Relaxed structures from a DFT study of an adlayer of OH on Mo(110)

They can include metastable forms and reference structures, such as a clean host or a free molecule. Learned potentials proposed many of the starting structures, and made any amorphous part.

A slab (H17Mo64O17), relaxed in rev-vdW-DF2 with the first 32 atoms held:
98
Lattice="10.9074 0 0 -3.6358 10.2836 0 0 0 22.5" pbc="T T F"
Mo 0 0 6
Mo 2.727 0 6
Mo 5.454 0 6
Mo 8.181 0 6
Mo -0.909 2.571 6
Mo 1.818 2.571 6
Mo 4.545 2.571 6
Mo 7.272 2.571 6
Mo -1.818 5.142 6
Mo 0.909 5.142 6
Mo 3.636 5.142 6
Mo 6.363 5.142 6
Mo -2.727 7.713 6
Mo 0 7.713 6
Mo 2.727 7.713 6
Mo 5.454 7.713 6
Mo 0.909 1.285 8.226
Mo 3.636 1.285 8.226
Mo 6.363 1.285 8.226
Mo 9.089 1.285 8.226
Mo 0 3.856 8.226
Mo 2.727 3.856 8.226
Mo 5.454 3.856 8.226
Mo 8.181 3.856 8.226
Mo -0.909 6.427 8.226
Mo 1.818 6.427 8.226
Mo 4.545 6.427 8.226
Mo 7.272 6.427 8.226
Mo -1.818 8.998 8.226
Mo 0.909 8.998 8.226
Mo 3.636 8.998 8.226
Mo 6.363 8.998 8.226
Mo 2.73 0.011 10.438
Mo 8.183 0.003 10.395
Mo 1.812 2.551 10.436
Mo 7.253 2.577 10.4
Mo 0.905 5.138 10.404
Mo 6.357 5.142 10.398
Mo 0.007 7.708 10.39
Mo 5.46 7.709 10.39
Mo 5.468 0.002 10.492
Mo -0.902 2.569 10.499
Mo 4.54 2.579 10.507
Mo 3.629 5.145 10.536
Mo 9.084 5.134 10.514
Mo -2.715 7.706 10.521
Mo 2.735 7.715 10.536
Mo -3.621 10.27 10.481
Mo 3.598 1.331 12.646
Mo 9.016 1.364 12.575
Mo 6.31 9.048 12.633
Mo 6.442 1.272 12.666
Mo 0.091 3.761 12.699
Mo 5.557 3.827 12.678
Mo 2.604 3.85 12.659
Mo 8.068 3.905 12.665
Mo -0.799 6.353 12.663
Mo 1.68 6.444 12.672
Mo 4.7 6.439 12.707
Mo 7.147 6.474 12.695
Mo -1.599 8.947 12.705
Mo 3.809 9.006 12.703
Mo 0.857 9.057 12.684
Mo 0.919 1.207 12.781
O 10.215 0.34 13.839
O 6.989 0.004 14.314
O 4.347 0.151 14.295
O 5.972 2.532 14.317
O 8.713 2.637 14.281
O 3.268 2.659 14.296
O -0.468 5.035 14.294
O 4.951 5.066 14.285
O 2.274 5.205 14.294
O 7.752 5.237 14.329
O -1.341 7.579 14.32
O 3.872 7.596 14.251
O 1.275 7.763 14.31
O 7.022 7.895 14.297
O 0.593 2.558 14.402
O -1.884 10.265 14.367
H 4.085 4.954 14.748
H 2.169 7.782 14.736
H 7.944 7.836 14.672
H 3.518 0.017 14.819
H 5.118 2.381 14.786
H 7.902 2.444 14.806
H 2.445 2.488 14.815
H -1.33 4.924 14.763
H 1.457 5.038 14.82
H -0.489 7.663 14.818
H 2.491 10.18 14.784
H -0.258 2.368 14.862
H 6.943 5.062 14.861
H -2.664 10.082 14.932
H 4.396 7.896 15.069
H 6.037 8.536 15.679
H 4.954 9.633 15.84
O 5.214 8.755 16.183

A slab (H17Mo64O17), relaxed in rev-vdW-DF2 with the first 32 atoms held:
98
Lattice="10.9074 0 0 -3.6358 10.2836 0 0 0 22.5" pbc="T T F"
Mo 0 0 6
Mo 2.727 0 6
Mo 5.454 0 6
Mo 8.181 0 6
Mo -0.909 2.571 6
Mo 1.818 2.571 6
Mo 4.545 2.571 6
Mo 7.272 2.571 6
Mo -1.818 5.142 6
Mo 0.909 5.142 6
Mo 3.636 5.142 6
Mo 6.363 5.142 6
Mo -2.727 7.713 6
Mo 0 7.713 6
Mo 2.727 7.713 6
Mo 5.454 7.713 6
Mo 0.909 1.285 8.226
Mo 3.636 1.285 8.226
Mo 6.363 1.285 8.226
Mo 9.089 1.285 8.226
Mo 0 3.856 8.226
Mo 2.727 3.856 8.226
Mo 5.454 3.856 8.226
Mo 8.181 3.856 8.226
Mo -0.909 6.427 8.226
Mo 1.818 6.427 8.226
Mo 4.545 6.427 8.226
Mo 7.272 6.427 8.226
Mo -1.818 8.998 8.226
Mo 0.909 8.998 8.226
Mo 3.636 8.998 8.226
Mo 6.363 8.998 8.226
Mo 7.275 2.565 10.368
Mo 0.924 5.141 10.444
Mo 6.392 5.158 10.433
Mo 0.011 7.724 10.44
Mo 2.729 7.733 10.443
Mo 5.464 7.719 10.441
Mo 4.536 10.265 10.439
Mo 0.007 0.003 10.501
Mo 2.721 0.006 10.467
Mo -0.897 2.571 10.475
Mo 1.808 2.567 10.459
Mo 4.529 2.568 10.478
Mo 3.633 5.125 10.451
Mo 9.081 5.152 10.467
Mo -2.724 7.72 10.514
Mo 1.838 10.278 10.486
Mo 9.019 1.368 12.507
Mo 5.578 3.75 12.521
Mo 6.403 1.299 12.637
Mo -0.816 6.377 12.579
Mo 4.637 6.446 12.583
Mo 1.945 6.455 12.637
Mo 3.615 1.287 12.663
Mo 2.624 3.837 12.734
Mo 0.014 3.867 12.675
Mo 8.185 3.869 12.661
Mo 6.229 8.908 12.69
Mo 0.865 9.033 12.738
Mo -1.758 9.076 12.707
Mo 0.959 1.337 12.783
Mo 7.208 6.303 12.849
Mo 3.65 8.99 12.83
O 4.247 4.7 13.707
O 10.22 0.379 13.887
O -0.562 7.962 14.019
O 7.695 8.068 13.981
O 2.147 8.008 14.084
O 8.682 2.494 14.319
O 5.965 2.657 14.322
O -0.482 5.204 14.314
O 2.035 5.22 14.33
O 4.344 0.116 14.367
O 6.921 0.177 14.373
O 3.192 2.556 14.353
O 0.477 2.665 14.397
O 7.944 5.097 14.438
O 5.758 6.362 14.433
O 1.775 0.097 14.451
O 4.99 8.696 14.495
H 5.089 2.48 14.741
H 4.222 4.803 14.68
H -1.384 5.064 14.723
H 1.108 5.147 14.689
H 3.472 0.05 14.838
H 6.023 0.112 14.792
H 9.902 0.625 14.78
H 7.81 2.354 14.76
H -0.423 2.578 14.799
H 5.563 7.26 14.815
H 2.385 2.341 14.869
H 7.162 4.895 14.992
H -0.608 7.955 14.996
H 7.593 8.035 14.954
H 4.686 9.495 14.986
H -2.609 10.18 15.047
H 2.168 7.926 15.057

A slab (H17Mo64O17), relaxed in rev-vdW-DF2 with the first 32 atoms held:
98
Lattice="10.9074 0 0 -3.6358 10.2836 0 0 0 22.5" pbc="T T F"
Mo 0 0 6
Mo 2.727 0 6
Mo 5.454 0 6
Mo 8.181 0 6
Mo -0.909 2.571 6
Mo 1.818 2.571 6
Mo 4.545 2.571 6
Mo 7.272 2.571 6
Mo -1.818 5.142 6
Mo 0.909 5.142 6
Mo 3.636 5.142 6
Mo 6.363 5.142 6
Mo -2.727 7.713 6
Mo 0 7.713 6
Mo 2.727 7.713 6
Mo 5.454 7.713 6
Mo 0.909 1.285 8.226
Mo 3.636 1.285 8.226
Mo 6.363 1.285 8.226
Mo 9.089 1.285 8.226
Mo 0 3.856 8.226
Mo 2.727 3.856 8.226
Mo 5.454 3.856 8.226
Mo 8.181 3.856 8.226
Mo -0.909 6.427 8.226
Mo 1.818 6.427 8.226
Mo 4.545 6.427 8.226
Mo 7.272 6.427 8.226
Mo -1.818 8.998 8.226
Mo 0.909 8.998 8.226
Mo 3.636 8.998 8.226
Mo 6.363 8.998 8.226
Mo 0.011 0.007 10.447
Mo 8.194 0.003 10.374
Mo 0.908 5.122 10.447
Mo -0.911 10.272 10.437
Mo 1.817 10.252 10.436
Mo -0.896 2.555 10.472
Mo 1.795 2.556 10.45
Mo 4.557 2.578 10.454
Mo 7.264 2.593 10.471
Mo 3.64 5.126 10.455
Mo 9.083 5.141 10.458
Mo 6.359 5.154 10.459
Mo -2.724 7.704 10.489
Mo 0.005 7.703 10.505
Mo 2.723 7.718 10.476
Mo 5.458 7.707 10.477
Mo 6.504 1.214 12.518
Mo 6.265 9.028 12.524
Mo 3.643 1.185 12.578
Mo 9.091 1.299 12.622
Mo 1.906 6.352 12.58
Mo 2.738 3.699 12.653
Mo -0.05 3.85 12.742
Mo 8.183 3.884 12.665
Mo 5.432 3.973 12.742
Mo -0.952 6.331 12.695
Mo 4.563 6.435 12.693
Mo 3.643 9.02 12.67
Mo -1.751 9.114 12.671
Mo 0.896 1.228 12.846
Mo 7.263 6.378 12.753
Mo 1.027 9.082 12.843
O 5.162 2.146 13.711
O -0.472 8.02 13.945
O 7.63 8.248 13.859
O 0.478 5.555 14.003
O 1.315 2.973 14.092
O 7.643 1.357 14.329
O 6.842 3.985 14.345
O 3.929 4.051 14.344
O 3.124 6.413 14.315
O 4.141 0.151 14.432
O 10.274 1.163 14.416
O 9.517 3.678 14.386
O 8.685 6.164 14.43
O 5.867 6.517 14.407
O 2.396 8.774 14.448
O 5.099 9.157 14.363
O 1.692 0.078 14.477
H 4.999 2.011 14.668
H 3.633 4.943 14.684
H 2.914 7.299 14.733
H 7.685 7.786 14.727
H 9.935 0.308 14.774
H 7.839 0.51 14.788
H 9.582 2.767 14.767
H 6.976 3.11 14.783
H 8.766 5.253 14.801
H 5.236 8.283 14.801
H -0.401 10.277 14.811
H 5.955 5.672 14.901
H -0.643 7.945 14.905
H 0.352 5.517 14.972
H 2.201 9.545 15.021
H 1.284 2.935 15.068
H -2.7 10.14 15.052

A slab (H19Mo64O19), relaxed in rev-vdW-DF2 with the first 32 atoms held:
102
Lattice="10.9074 0 0 -3.6358 10.2836 0 0 0 22.5" pbc="T T F"
Mo 0 0 6
Mo 2.727 0 6
Mo 5.454 0 6
Mo 8.181 0 6
Mo -0.909 2.571 6
Mo 1.818 2.571 6
Mo 4.545 2.571 6
Mo 7.272 2.571 6
Mo -1.818 5.142 6
Mo 0.909 5.142 6
Mo 3.636 5.142 6
Mo 6.363 5.142 6
Mo -2.727 7.713 6
Mo 0 7.713 6
Mo 2.727 7.713 6
Mo 5.454 7.713 6
Mo 0.909 1.285 8.226
Mo 3.636 1.285 8.226
Mo 6.363 1.285 8.226
Mo 9.089 1.285 8.226
Mo 0 3.856 8.226
Mo 2.727 3.856 8.226
Mo 5.454 3.856 8.226
Mo 8.181 3.856 8.226
Mo -0.909 6.427 8.226
Mo 1.818 6.427 8.226
Mo 4.545 6.427 8.226
Mo 7.272 6.427 8.226
Mo -1.818 8.998 8.226
Mo 0.909 8.998 8.226
Mo 3.636 8.998 8.226
Mo 6.363 8.998 8.226
Mo 6.356 5.147 10.346
Mo 7.275 2.532 10.396
Mo 1.816 2.619 10.439
Mo 5.471 7.734 10.421
Mo -0.914 10.274 10.432
Mo 4.534 10.277 10.44
Mo 5.443 0.001 10.499
Mo 10.893 0.009 10.471
Mo -0.88 2.581 10.478
Mo 4.539 2.555 10.52
Mo -1.813 5.153 10.486
Mo 0.915 5.157 10.484
Mo 3.622 5.157 10.462
Mo 0.008 7.722 10.454
Mo 2.7 7.72 10.492
Mo 8.159 7.725 10.511
Mo 8.061 3.908 12.485
Mo 4.588 6.352 12.523
Mo 8.94 1.204 12.596
Mo 5.516 3.766 12.578
Mo -1.84 8.994 12.578
Mo 0.972 1.355 12.656
Mo 3.417 1.351 12.738
Mo -0.928 6.438 12.664
Mo 7.132 6.362 12.716
Mo 3.728 8.992 12.712
Mo 6.425 1.274 12.844
Mo 0.083 3.912 12.774
Mo 2.731 3.941 12.79
Mo 1.683 6.492 12.805
Mo 6.302 8.876 12.835
Mo 0.87 9.117 12.766
O 9.375 2.951 13.68
O 4.349 4.833 13.826
O 2.356 9.871 13.934
O -3.13 10.034 13.921
O 3.388 7.272 13.951
O 7.548 4.962 14.274
O -1.563 7.743 14.277
O 3.622 0.003 14.39
O 7.844 1.337 14.432
O 0.625 2.481 14.371
O 5.63 2.543 14.377
O 3.126 2.615 14.4
O 1.89 5.101 14.413
O -0.68 5.176 14.36
O 6.842 7.55 14.448
O 0.928 7.71 14.422
O 5 9.29 14.458
H 9.366 2.849 14.655
H 8.417 5.139 14.717
H 7.793 7.667 14.745
H -0.684 7.835 14.737
H 7.935 0.436 14.839
H 1.51 2.596 14.807
H 4.046 2.736 14.773
H 4.442 0.232 14.887
H 6.415 2.687 14.948
H 0.119 5.385 14.895
H 3.809 7.059 14.854
H -2.916 10.083 14.917
H 2.644 5.266 15.015
H 1.675 8.005 14.982
H 5.124 8.568 15.103
H 4.83 5.548 15.54
H 5.751 6.765 15.613
H -1.189 10.248 15.677
O 4.885 6.431 15.979
O -2.013 10.247 16.245
H -1.963 9.437 16.779

A slab (H19Mo64O19), relaxed in rev-vdW-DF2 with the first 32 atoms held:
102
Lattice="10.9074 0 0 -3.6358 10.2836 0 0 0 22.5" pbc="T T F"
Mo 0 0 6
Mo 2.727 0 6
Mo 5.454 0 6
Mo 8.181 0 6
Mo -0.909 2.571 6
Mo 1.818 2.571 6
Mo 4.545 2.571 6
Mo 7.272 2.571 6
Mo -1.818 5.142 6
Mo 0.909 5.142 6
Mo 3.636 5.142 6
Mo 6.363 5.142 6
Mo -2.727 7.713 6
Mo 0 7.713 6
Mo 2.727 7.713 6
Mo 5.454 7.713 6
Mo 0.909 1.285 8.226
Mo 3.636 1.285 8.226
Mo 6.363 1.285 8.226
Mo 9.089 1.285 8.226
Mo 0 3.856 8.226
Mo 2.727 3.856 8.226
Mo 5.454 3.856 8.226
Mo 8.181 3.856 8.226
Mo -0.909 6.427 8.226
Mo 1.818 6.427 8.226
Mo 4.545 6.427 8.226
Mo 7.272 6.427 8.226
Mo -1.818 8.998 8.226
Mo 0.909 8.998 8.226
Mo 3.636 8.998 8.226
Mo 6.363 8.998 8.226
Mo 7.266 2.541 10.389
Mo 6.359 5.15 10.416
Mo 2.709 7.715 10.424
Mo 5.458 7.734 10.357
Mo 4.54 10.28 10.43
Mo 0.019 0 10.506
Mo 5.426 0.005 10.515
Mo -0.898 2.572 10.46
Mo 1.834 2.568 10.484
Mo 4.543 2.558 10.477
Mo -1.802 5.116 10.47
Mo 0.92 5.131 10.508
Mo 3.621 5.159 10.468
Mo -2.719 7.724 10.465
Mo -0.013 7.71 10.465
Mo -0.903 10.282 10.523
Mo 5.565 3.841 12.519
Mo 7.164 6.47 12.508
Mo 3.759 8.907 12.523
Mo 8.97 1.327 12.646
Mo 8.016 3.822 12.639
Mo 4.638 6.509 12.607
Mo 0.824 8.903 12.644
Mo 1.062 1.288 12.702
Mo -0.839 6.345 12.75
Mo 1.842 6.547 12.724
Mo 6.315 9.016 12.75
Mo 6.438 1.282 12.775
Mo 3.71 1.55 12.849
Mo 0.067 3.705 12.769
Mo 2.707 3.939 12.772
Mo -1.84 8.751 12.83
O 10.367 0.469 13.84
O 4.347 4.814 13.802
O 8.432 5.537 13.789
O 2.384 9.759 13.797
O 9.35 2.978 13.895
O 2.428 0.188 13.997
O 2.117 5.312 14.214
O -0.25 5.069 14.329
O 7.803 1.166 14.441
O 0.679 2.48 14.426
O 6.71 3.833 14.372
O 6.007 6.611 14.361
O -1.157 7.566 14.429
O 7.628 8.734 14.407
O 4.846 8.929 14.407
O 5.151 1.64 14.478
O 3.05 2.755 14.512
O 1.277 7.691 14.485
H 0.709 5.233 14.611
H 8.642 5.508 14.746
H 2.602 9.639 14.742
H 8.011 0.247 14.755
H 10.443 0.333 14.806
H 1.564 2.706 14.817
H 6.661 2.97 14.833
H 4.294 4.919 14.803
H 6.121 5.729 14.783
H -0.238 7.663 14.81
H 7.632 7.857 14.832
H 5.119 8.081 14.837
H 9.437 2.862 14.862
H 2.241 0.243 14.958
H 3.909 2.856 14.973
H 2.091 7.742 15.021
H 5.112 0.883 15.092
H 2.853 5.417 15.617
O 3.644 5.439 16.26
H 3.445 4.794 16.957

A slab (H19Mo64O19), relaxed in rev-vdW-DF2 with the first 32 atoms held:
102
Lattice="10.9074 0 0 -3.6358 10.2836 0 0 0 22.5" pbc="T T F"
Mo 0 0 6
Mo 2.727 0 6
Mo 5.454 0 6
Mo 8.181 0 6
Mo -0.909 2.571 6
Mo 1.818 2.571 6
Mo 4.545 2.571 6
Mo 7.272 2.571 6
Mo -1.818 5.142 6
Mo 0.909 5.142 6
Mo 3.636 5.142 6
Mo 6.363 5.142 6
Mo -2.727 7.713 6
Mo 0 7.713 6
Mo 2.727 7.713 6
Mo 5.454 7.713 6
Mo 0.909 1.285 8.226
Mo 3.636 1.285 8.226
Mo 6.363 1.285 8.226
Mo 9.089 1.285 8.226
Mo 0 3.856 8.226
Mo 2.727 3.856 8.226
Mo 5.454 3.856 8.226
Mo 8.181 3.856 8.226
Mo -0.909 6.427 8.226
Mo 1.818 6.427 8.226
Mo 4.545 6.427 8.226
Mo 7.272 6.427 8.226
Mo -1.818 8.998 8.226
Mo 0.909 8.998 8.226
Mo 3.636 8.998 8.226
Mo 6.363 8.998 8.226
Mo 5.421 0.03 10.411
Mo 4.531 2.578 10.432
Mo 7.317 2.577 10.433
Mo 3.612 5.146 10.429
Mo 9.091 5.127 10.43
Mo 2.707 7.701 10.403
Mo 5.451 7.697 10.43
Mo 4.552 10.271 10.433
Mo 1.818 2.571 10.524
Mo 9.982 2.558 10.475
Mo 0.932 5.139 10.468
Mo 6.393 5.131 10.456
Mo -0.006 7.727 10.521
Mo 8.169 7.722 10.463
Mo -3.622 10.274 10.486
Mo -0.907 10.28 10.54
Mo 3.62 9.076 12.479
Mo 6.355 1.433 12.583
Mo 5.48 3.893 12.555
Mo 7.279 6.294 12.621
Mo 4.485 6.439 12.571
Mo -0.917 6.456 12.602
Mo 0.837 1.234 12.742
Mo -0.101 3.904 12.689
Mo 1.114 9.019 12.7
Mo 9.127 1.171 12.776
Mo 3.784 1.393 12.765
Mo 2.901 3.861 12.76
Mo 1.906 6.54 12.752
Mo 6.439 8.887 12.758
Mo 8.302 3.811 12.902
Mo -1.941 8.911 12.874
O 0.434 5.539 13.786
O 1.31 3.025 13.877
O 5.888 7.154 13.934
O 4.909 9.72 13.863
O 2.334 0.355 13.99
O 7.68 2.073 13.972
O 5.093 0.411 14.075
O 3.087 5.518 14.229
O -1.11 7.64 14.31
O 3.552 2.646 14.44
O 7.782 5.231 14.36
O 1.504 7.873 14.441
O 10.452 1.195 14.461
O -1.191 3.642 14.507
O 7.576 9.001 14.485
H -0.208 7.735 14.714
H 1.407 3.012 14.85
H 4.426 3.03 14.759
O 5.557 4.128 14.765
H 6.917 4.872 14.763
H -0.672 2.082 14.862
H 4.901 4.832 14.939
H 7.346 9.894 14.856
H 2.345 0.43 14.965
H 5.342 0.664 15.014
H -1.317 4.471 15.017
H 5.941 7.204 14.955
H 2.237 8.204 15.022
H 2.577 5.623 15.06
H 4.175 9.319 15.289
H 7.019 1.726 15.456
O 3.615 8.957 16.045
O 6.401 1.395 16.185
H 6.003 2.212 16.533
O 5.697 7.293 16.53
H 3.31 9.767 16.506
H 4.876 7.85 16.602
H 5.523 6.456 16.99

A slab (H19Mo64O19), relaxed in rev-vdW-DF2 with the first 32 atoms held:
102
Lattice="10.9074 0 0 -3.6358 10.2836 0 0 0 22.5" pbc="T T F"
Mo 0 0 6
Mo 2.727 0 6
Mo 5.454 0 6
Mo 8.181 0 6
Mo -0.909 2.571 6
Mo 1.818 2.571 6
Mo 4.545 2.571 6
Mo 7.272 2.571 6
Mo -1.818 5.142 6
Mo 0.909 5.142 6
Mo 3.636 5.142 6
Mo 6.363 5.142 6
Mo -2.727 7.713 6
Mo 0 7.713 6
Mo 2.727 7.713 6
Mo 5.454 7.713 6
Mo 0.909 1.285 8.226
Mo 3.636 1.285 8.226
Mo 6.363 1.285 8.226
Mo 9.089 1.285 8.226
Mo 0 3.856 8.226
Mo 2.727 3.856 8.226
Mo 5.454 3.856 8.226
Mo 8.181 3.856 8.226
Mo -0.909 6.427 8.226
Mo 1.818 6.427 8.226
Mo 4.545 6.427 8.226
Mo 7.272 6.427 8.226
Mo -1.818 8.998 8.226
Mo 0.909 8.998 8.226
Mo 3.636 8.998 8.226
Mo 6.363 8.998 8.226
Mo 5.411 0.015 10.422
Mo 7.311 2.548 10.431
Mo 4.523 2.569 10.42
Mo 9.985 2.574 10.447
Mo 3.597 5.157 10.422
Mo 2.687 7.723 10.405
Mo 5.469 7.685 10.441
Mo 4.557 10.263 10.448
Mo 2.725 0.001 10.521
Mo 10.9 0.011 10.5
Mo 1.824 2.59 10.493
Mo -1.805 5.139 10.476
Mo 6.393 5.111 10.45
Mo 0.909 5.153 10.497
Mo 0.002 7.728 10.5
Mo 8.166 7.702 10.485
Mo 5.438 3.951 12.516
Mo 4.52 6.534 12.507
Mo 3.632 9.069 12.49
Mo 0.836 1.377 12.638
Mo 6.325 1.351 12.587
Mo 0 3.883 12.713
Mo -1.937 8.979 12.745
Mo 1.017 8.97 12.745
Mo 9.124 1.117 12.797
Mo 3.747 1.447 12.753
Mo 8.24 3.675 12.774
Mo 2.865 3.908 12.763
Mo 7.355 6.281 12.805
Mo -0.967 6.506 12.76
Mo 1.939 6.475 12.776
Mo 6.393 8.817 12.818
O 2.24 0.474 13.892
O 7.684 2.01 13.946
O 6.768 4.563 13.884
O 0.45 5.555 13.868
O -0.507 8.194 13.909
O 5.849 7.087 14.034
O 4.926 9.696 14.043
O 5.007 0.442 14.086
O -0.378 1.311 14.41
O 3.371 2.72 14.415
O -1.292 3.75 14.415
O 2.861 5.35 14.382
O 1.897 7.925 14.429
O 8.669 6.297 14.48
O 7.694 8.968 14.48
H -0.631 2.167 14.844
H 2.252 0.589 14.863
H -1.413 4.614 14.88
H 2.054 5.182 14.924
H 1.068 7.74 14.933
H -3.401 9.857 14.869
H 5.304 0.669 15.023
H 4.091 3.075 15
H 5.615 6.924 15.007
H -2.308 7.151 14.964
H 4.655 9.533 15.007
H 6.058 4.082 15.401
H 7.044 1.571 15.508
H 3.913 6.068 15.604
H 2.954 8.626 15.591
O 5.429 3.753 16.103
O 6.4 1.255 16.206
O 4.619 6.394 16.233
O 3.662 8.975 16.213
H 6.018 2.106 16.536
H 5.146 4.575 16.558
H 4.282 7.246 16.596
H 3.307 9.826 16.567

A slab (H19Mo64O19), relaxed in rev-vdW-DF2 with the first 32 atoms held:
102
Lattice="10.9074 0 0 -3.6358 10.2836 0 0 0 22.5" pbc="T T F"
Mo 0 0 6
Mo 2.727 0 6
Mo 5.454 0 6
Mo 8.181 0 6
Mo -0.909 2.571 6
Mo 1.818 2.571 6
Mo 4.545 2.571 6
Mo 7.272 2.571 6
Mo -1.818 5.142 6
Mo 0.909 5.142 6
Mo 3.636 5.142 6
Mo 6.363 5.142 6
Mo -2.727 7.713 6
Mo 0 7.713 6
Mo 2.727 7.713 6
Mo 5.454 7.713 6
Mo 0.909 1.285 8.226
Mo 3.636 1.285 8.226
Mo 6.363 1.285 8.226
Mo 9.089 1.285 8.226
Mo 0 3.856 8.226
Mo 2.727 3.856 8.226
Mo 5.454 3.856 8.226
Mo 8.181 3.856 8.226
Mo -0.909 6.427 8.226
Mo 1.818 6.427 8.226
Mo 4.545 6.427 8.226
Mo 7.272 6.427 8.226
Mo -1.818 8.998 8.226
Mo 0.909 8.998 8.226
Mo 3.636 8.998 8.226
Mo 6.363 8.998 8.226
Mo 5.464 7.704 10.325
Mo 8.175 0.041 10.38
Mo 7.251 2.554 10.434
Mo 6.366 5.1 10.388
Mo -2.703 7.687 10.449
Mo 2.718 7.737 10.45
Mo 2.735 0.001 10.522
Mo 5.423 0.015 10.502
Mo 1.827 2.55 10.502
Mo -0.899 2.568 10.492
Mo 4.548 2.57 10.515
Mo -1.789 5.119 10.485
Mo 0.907 5.152 10.498
Mo 3.624 5.152 10.473
Mo 0.001 7.707 10.494
Mo -3.622 10.275 10.477
Mo 4.683 6.396 12.544
Mo 7.227 6.545 12.537
Mo 3.743 8.935 12.498
Mo 6.297 9.053 12.544
Mo 8.028 3.836 12.649
Mo 0.99 1.176 12.725
Mo 8.977 1.233 12.704
Mo 5.525 3.921 12.664
Mo 2.72 3.968 12.702
Mo 0.808 8.932 12.654
Mo 6.416 1.248 12.784
Mo 0.131 3.763 12.766
Mo -0.814 6.339 12.808
Mo 1.886 6.525 12.79
Mo -1.781 8.759 12.787
Mo 3.683 1.521 12.856
O 9.41 2.964 13.842
O 8.418 5.532 13.85
O 3.558 7.443 13.826
O 7.351 8.054 13.902
O 2.428 9.742 13.853
O 10.332 0.289 13.966
O 2.321 0.196 14.072
O 4.833 5.157 14.323
O 5.111 1.593 14.449
O 0.722 2.468 14.368
O 3.095 2.812 14.439
O 6.821 3.688 14.394
O -0.183 5.067 14.393
O 2.307 5.229 14.372
O 7.791 1.219 14.479
O -1.244 7.618 14.462
O 1.153 7.691 14.474
H 1.617 2.681 14.753
H 6.927 2.796 14.799
H 9.538 2.929 14.811
H 0.716 5.219 14.785
H 3.215 5.361 14.762
H 8.562 5.588 14.816
H -0.32 7.725 14.825
H 2.687 9.629 14.794
H 10.4 0.156 14.944
H 3.916 2.988 14.941
H 5.644 5.088 14.87
H 2.139 0.316 15.027
H 7.859 0.371 14.979
H 1.966 7.793 15.005
H 5.064 0.829 15.053
H 4.151 8.252 15.323
H 7.205 8.525 15.425
O 4.145 8.997 15.976
O 6.948 9.101 16.227
H 5.072 9.034 16.314
H 7.592 8.913 16.928

A slab (H19Mo64O19), relaxed in rev-vdW-DF2 with the first 32 atoms held:
102
Lattice="10.9074 0 0 -3.6358 10.2836 0 0 0 22.5" pbc="T T F"
Mo 0 0 6
Mo 2.727 0 6
Mo 5.454 0 6
Mo 8.181 0 6
Mo -0.909 2.571 6
Mo 1.818 2.571 6
Mo 4.545 2.571 6
Mo 7.272 2.571 6
Mo -1.818 5.142 6
Mo 0.909 5.142 6
Mo 3.636 5.142 6
Mo 6.363 5.142 6
Mo -2.727 7.713 6
Mo 0 7.713 6
Mo 2.727 7.713 6
Mo 5.454 7.713 6
Mo 0.909 1.285 8.226
Mo 3.636 1.285 8.226
Mo 6.363 1.285 8.226
Mo 9.089 1.285 8.226
Mo 0 3.856 8.226
Mo 2.727 3.856 8.226
Mo 5.454 3.856 8.226
Mo 8.181 3.856 8.226
Mo -0.909 6.427 8.226
Mo 1.818 6.427 8.226
Mo 4.545 6.427 8.226
Mo 7.272 6.427 8.226
Mo -1.818 8.998 8.226
Mo 0.909 8.998 8.226
Mo 3.636 8.998 8.226
Mo 6.363 8.998 8.226
Mo 4.56 10.282 10.341
Mo 5.425 0.011 10.429
Mo 7.274 2.562 10.403
Mo 6.334 5.15 10.426
Mo 5.439 7.679 10.392
Mo 2.727 0.007 10.48
Mo -0.903 2.561 10.49
Mo 1.804 2.558 10.522
Mo 4.514 2.586 10.503
Mo -1.8 5.136 10.486
Mo 0.913 5.115 10.47
Mo 3.625 5.135 10.543
Mo -2.694 7.709 10.479
Mo 0.018 7.713 10.459
Mo 2.733 7.692 10.459
Mo -3.629 10.271 10.484
Mo 6.461 1.232 12.492
Mo 3.674 8.985 12.479
Mo 6.327 9.083 12.533
Mo 5.601 3.887 12.635
Mo 7.135 6.471 12.637
Mo 8.966 1.236 12.682
Mo 8.053 3.896 12.658
Mo -0.763 6.335 12.737
Mo 1.79 6.495 12.66
Mo 1.005 9.083 12.707
Mo 0.908 1.168 12.841
Mo 3.589 1.282 12.767
Mo 0.062 3.706 12.802
Mo 2.648 3.892 12.798
Mo -1.61 8.973 12.757
Mo 4.719 6.609 12.887
O 8.51 5.595 13.827
O 7.68 8.157 13.789
O 10.21 0.239 13.914
O 5.227 2.082 13.865
O 9.293 2.895 13.912
O 4.336 4.764 13.973
O 1.492 7.808 14.294
O 1.756 0.002 14.441
O 4.267 0.027 14.432
O 7.562 1.042 14.352
O -0.26 5.055 14.372
O 2.089 5.288 14.399
O -0.974 7.691 14.354
O 3.915 7.982 14.382
O 0.57 2.464 14.461
O 2.958 2.56 14.451
O 6.828 3.894 14.471
H 5.1 1.345 14.565
O 6.106 6.467 14.575
H -0.055 7.781 14.731
H 2.417 7.948 14.675
H 7.937 7.917 14.706
H 7.599 0.18 14.807
H 1.485 2.562 14.847
H 9.601 2.812 14.84
H 0.653 5.202 14.758
H 8.745 5.472 14.772
H 6.878 2.991 14.852
H 4.638 4.663 14.9
H 6.324 5.549 14.871
H -0.228 10.149 14.9
H 3.746 2.762 14.986
H 2.808 5.606 14.971
H -2.664 10.103 15
H 4.574 8.297 15.063
H 6.162 9.511 15.472
H 6.158 7.971 15.784
O 5.804 8.837 16.099
